Relaxed structures: Cmcm CaPtO3(010) on P42/mnm MgF2(100)

3 cells of CaPtO3(010) on 5 of MgF2(100), with [100] along [001]; the film is strained by +3.9% and −3.7% in the plane and −0.2% along its normal. The learned potential PET-MAD placed the film on the substrate, for up to three pairs of terminations. DFT then relaxed up to 6 Å on each side of the interface, with the rest of the substrate held and the rest of the film rigid, and the same atoms of each slab alone.

The strained slab of Cmcm CaPtO3(010) alone (30 Ca, 90 O and 30 Pt atoms), relaxed in r2SCAN+rVV10:
150
Lattice="3.0267 0 0 0 22.9317 0 0 0 38.4" pbc="T T F"
Ca 1.502 1.828 7.608
Ca 1.502 9.472 7.608
Ca 1.502 17.116 7.608
O 3.015 0.247 8.09
O 3.015 3.409 8.09
O 3.015 7.89 8.09
O 3.015 11.053 8.09
O 3.015 15.534 8.09
O 3.015 18.697 8.091
O 1.497 5.65 8.589
O 1.498 13.294 8.589
O 1.498 20.938 8.589
Pt 1.502 3.874 9.397
Pt 1.502 7.425 9.397
Pt 1.502 11.518 9.397
Pt 1.502 15.069 9.397
Pt 1.502 19.162 9.397
Pt 1.502 22.713 9.397
O 1.502 1.828 10.049
O 1.502 9.472 10.049
O 1.502 17.116 10.049
O 3.015 4.17 10.688
O 3.015 7.129 10.687
O 3.015 11.814 10.687
O 3.015 14.773 10.687
O 3.015 19.458 10.687
O 3.015 22.417 10.687
Ca 3.015 1.827 11.765
Ca 3.015 9.471 11.765
Ca 3.015 17.115 11.765
Ca 1.502 5.65 11.874
Ca 1.502 13.294 11.874
Ca 1.502 20.938 11.874
O 1.5 0.246 12.973
O 1.502 3.408 12.973
O 1.5 7.89 12.973
O 1.502 11.051 12.973
O 1.5 15.534 12.973
O 1.502 18.695 12.973
O 3.016 5.65 13.536
O 3.016 13.294 13.536
O 3.016 20.938 13.536
Pt 3.015 3.738 14.284
Pt 3.013 7.561 14.287
Pt 3.015 11.382 14.284
Pt 3.013 15.205 14.287
Pt 3.015 19.026 14.284
Pt 3.013 22.849 14.287
O 3.015 1.828 15.035
O 3.015 9.472 15.035
O 3.015 17.116 15.035
O 1.502 4.068 15.597
O 1.5 7.23 15.599
O 1.502 11.712 15.597
O 1.5 14.874 15.599
O 1.502 19.356 15.597
O 1.5 22.518 15.599
Ca 3.016 5.649 16.725
Ca 3.016 13.293 16.725
Ca 3.016 20.936 16.725
Ca 1.502 1.827 16.761
Ca 1.502 9.471 16.761
Ca 1.502 17.115 16.761
O 3.013 0.246 17.887
O 3.015 3.408 17.888
O 3.013 7.89 17.887
O 3.015 11.051 17.888
O 3.013 15.534 17.887
O 3.015 18.695 17.888
O 1.503 5.65 18.451
O 1.503 13.294 18.451
O 1.503 20.938 18.451
Pt 1.502 3.738 19.199
Pt 1.5 7.561 19.201
Pt 1.502 11.382 19.199
Pt 1.5 15.205 19.201
Pt 1.502 19.026 19.199
Pt 1.5 22.849 19.201
O 1.502 1.828 19.95
O 1.502 9.472 19.95
O 1.502 17.116 19.95
O 3.015 4.068 20.511
O 3.013 7.23 20.513
O 3.015 11.712 20.511
O 3.013 14.874 20.513
O 3.015 19.356 20.511
O 3.013 22.518 20.513
Ca 1.502 5.649 21.64
Ca 1.502 13.293 21.64
Ca 1.502 20.936 21.64
Ca 3.015 1.827 21.676
Ca 3.015 9.471 21.676
Ca 3.015 17.115 21.676
O 1.5 0.246 22.802
O 1.502 3.408 22.802
O 1.5 7.89 22.802
O 1.502 11.051 22.802
O 1.5 15.534 22.802
O 1.502 18.695 22.802
O 3.016 5.65 23.366
O 3.016 13.294 23.366
O 3.016 20.938 23.366
Pt 3.015 3.738 24.113
Pt 3.013 7.561 24.116
Pt 3.015 11.382 24.113
Pt 3.013 15.205 24.116
Pt 3.015 19.026 24.113
Pt 3.013 22.849 24.116
O 3.015 1.828 24.865
O 3.015 9.472 24.865
O 3.015 17.116 24.865
O 1.502 4.068 25.426
O 1.5 7.23 25.428
O 1.502 11.712 25.426
O 1.5 14.874 25.428
O 1.502 19.356 25.426
O 1.5 22.518 25.428
Ca 1.502 1.828 26.529
Ca 1.502 9.472 26.529
Ca 1.502 17.116 26.529
Ca 3.017 5.647 26.613
Ca 3.017 13.291 26.613
Ca 3.017 20.935 26.613
O 3.015 0.335 27.729
O 3.015 3.322 27.727
O 3.015 7.979 27.729
O 3.015 10.966 27.727
O 3.015 15.623 27.729
O 3.015 18.61 27.727
O 1.504 5.651 28.351
O 1.504 13.295 28.351
O 1.504 20.939 28.351
Pt 1.501 0.039 29.019
Pt 1.501 3.618 29.018
Pt 1.501 7.683 29.019
Pt 1.501 11.262 29.018
Pt 1.501 15.327 29.019
Pt 1.501 18.906 29.018
O 1.496 1.829 29.816
O 1.496 9.473 29.816
O 1.496 17.117 29.816
O 3.015 4.08 30.325
O 3.016 7.223 30.327
O 3.015 11.723 30.325
O 3.016 14.867 30.327
O 3.015 19.367 30.325
O 3.016 22.511 30.327
Ca 1.506 5.653 30.839
Ca 1.506 13.297 30.839
Ca 1.506 20.941 30.839
